Relaxed structures: ZnPSeS2

In ZnPSeS2, every Zn atom was replaced by Cd or Hg. Each began in the structure of ZnPSeS2, and the atoms and the lattice relaxed within its symmetry.

ZnPSeS2 (C2/m), relaxed in optB88-vdW (VASP):
{"group": "C2/m", "cell": {"a": 6.188, "b": 10.485, "c": 6.947, "beta": 107.52}, "sites": [["P", "4i", 0.0633, 0.5, 0.1685], ["S", "8j", 0.2448, 0.3345, 0.2442], ["Se", "4i", 0.2459, 0, 0.2584], ["Zn", "4g", 0, 0.1698, 0]]}

CdPSeS2 (C2/m), relaxed in rVV10 (our DFT code):
{"group": "C2/m", "cell": {"a": 6.485, "b": 10.981, "c": 7.097, "beta": 107.59}, "sites": [["Cd", "4g", 0, 0.1688, 0], ["P", "4i", 0.0611, 0.5, 0.1694], ["S", "8j", 0.2381, 0.3435, 0.2547], ["Se", "4i", 0.2364, 0.5, 0.7322]]}

CdPSeS2 (C2/m), relaxed in r2SCAN+D3(BJ) (our DFT code):
{"group": "C2/m", "cell": {"a": 6.372, "b": 10.824, "c": 7.062, "beta": 107.08}, "sites": [["Cd", "4g", 0, 0.1683, 0], ["P", "4i", 0.0603, 0.5, 0.1663], ["S", "8j", 0.2374, 0.3433, 0.249], ["Se", "4i", 0.2361, 0.5, 0.7356]]}

CdPSeS2 (C2/m), relaxed in optB88-vdW (VASP):
{"group": "C2/m", "cell": {"a": 6.445, "b": 10.922, "c": 7.097, "beta": 107.59}, "sites": [["Cd", "4g", 0, 0.1687, 0], ["P", "4i", 0.0616, 0.5, 0.1685], ["S", "8j", 0.2388, 0.3432, 0.2535], ["Se", "4i", 0.2366, 0.5, 0.7331]]}

HgPSeS2 (C2/m), unstable to distortion according to a learned potential, relaxed in rVV10 (our DFT code):
{"group": "C2/m", "cell": {"a": 6.659, "b": 11.082, "c": 7.144, "beta": 110.76}, "sites": [["Hg", "4g", 0, 0.1766, 0], ["P", "4i", 0.0599, 0.5, 0.1746], ["S", "8j", 0.2331, 0.3463, 0.2737], ["Se", "4i", 0.2388, 0.5, 0.7431]]}

HgPSeS2 (C2/m), unstable to distortion according to a learned potential, relaxed in r2SCAN+D3(BJ) (our DFT code):
{"group": "C2/m", "cell": {"a": 6.532, "b": 10.877, "c": 7.117, "beta": 110.34}, "sites": [["Hg", "4g", 0, 0.1771, 0], ["P", "4i", 0.058, 0.5, 0.1709], ["S", "8j", 0.2316, 0.3453, 0.2673], ["Se", "4i", 0.2408, 0.5, 0.7488]]}

HgPSeS2 (C2/m), unstable to distortion according to a learned potential, relaxed in optB88-vdW (VASP):
{"group": "C2/m", "cell": {"a": 6.616, "b": 11.02, "c": 7.155, "beta": 110.6}, "sites": [["Hg", "4g", 0, 0.1769, 0], ["P", "4i", 0.0596, 0.5, 0.1734], ["S", "8j", 0.2331, 0.346, 0.2716], ["Se", "4i", 0.24, 0.5, 0.7445]]}

HgPSeS2 (C2/m), held on the lattice of ZnPSeS2, relaxed in HSE06+D3 (VASP):
{"group": "C2/m", "cell": {"a": 6.109, "b": 10.387, "c": 7.023, "beta": 106.61}, "sites": [["Hg", "4g", 0, 0.1713, 0], ["P", "4i", 0.0565, 0.5, 0.1704], ["S", "8j", 0.2363, 0.3408, 0.2658], ["Se", "4i", 0.2478, 0.5, 0.7294]]}

HgPSeS2 (C2/m), held on the lattice of ZnPSeS2, relaxed in rVV10 (our DFT code):
{"group": "C2/m", "cell": {"a": 6.235, "b": 10.539, "c": 6.959, "beta": 107.73}, "sites": [["Hg", "4g", 0, 0.175, 0], ["P", "4i", 0.058, 0.5, 0.1788], ["S", "8j", 0.2386, 0.3407, 0.2813], ["Se", "4i", 0.2494, 0, 0.2751]]}

HgPSeS2 (C2/m), held on the lattice of ZnPSeS2, relaxed in r2SCAN+D3(BJ) (our DFT code):
{"group": "C2/m", "cell": {"a": 6.101, "b": 10.381, "c": 6.894, "beta": 106.99}, "sites": [["Hg", "4g", 0, 0.174, 0], ["P", "4i", 0.0566, 0.5, 0.1757], ["S", "8j", 0.2373, 0.34, 0.2749], ["Se", "4i", 0.2481, 0, 0.2729]]}

HgPSeS2 (C2/m), held on the lattice of ZnPSeS2, relaxed in optB88-vdW (VASP):
{"group": "C2/m", "cell": {"a": 6.189, "b": 10.485, "c": 6.948, "beta": 107.52}, "sites": [["Hg", "4g", 0, 0.1748, 0], ["P", "4i", 0.058, 0.5, 0.1781], ["S", "8j", 0.2388, 0.3404, 0.2799], ["Se", "4i", 0.2485, 0, 0.2754]]}
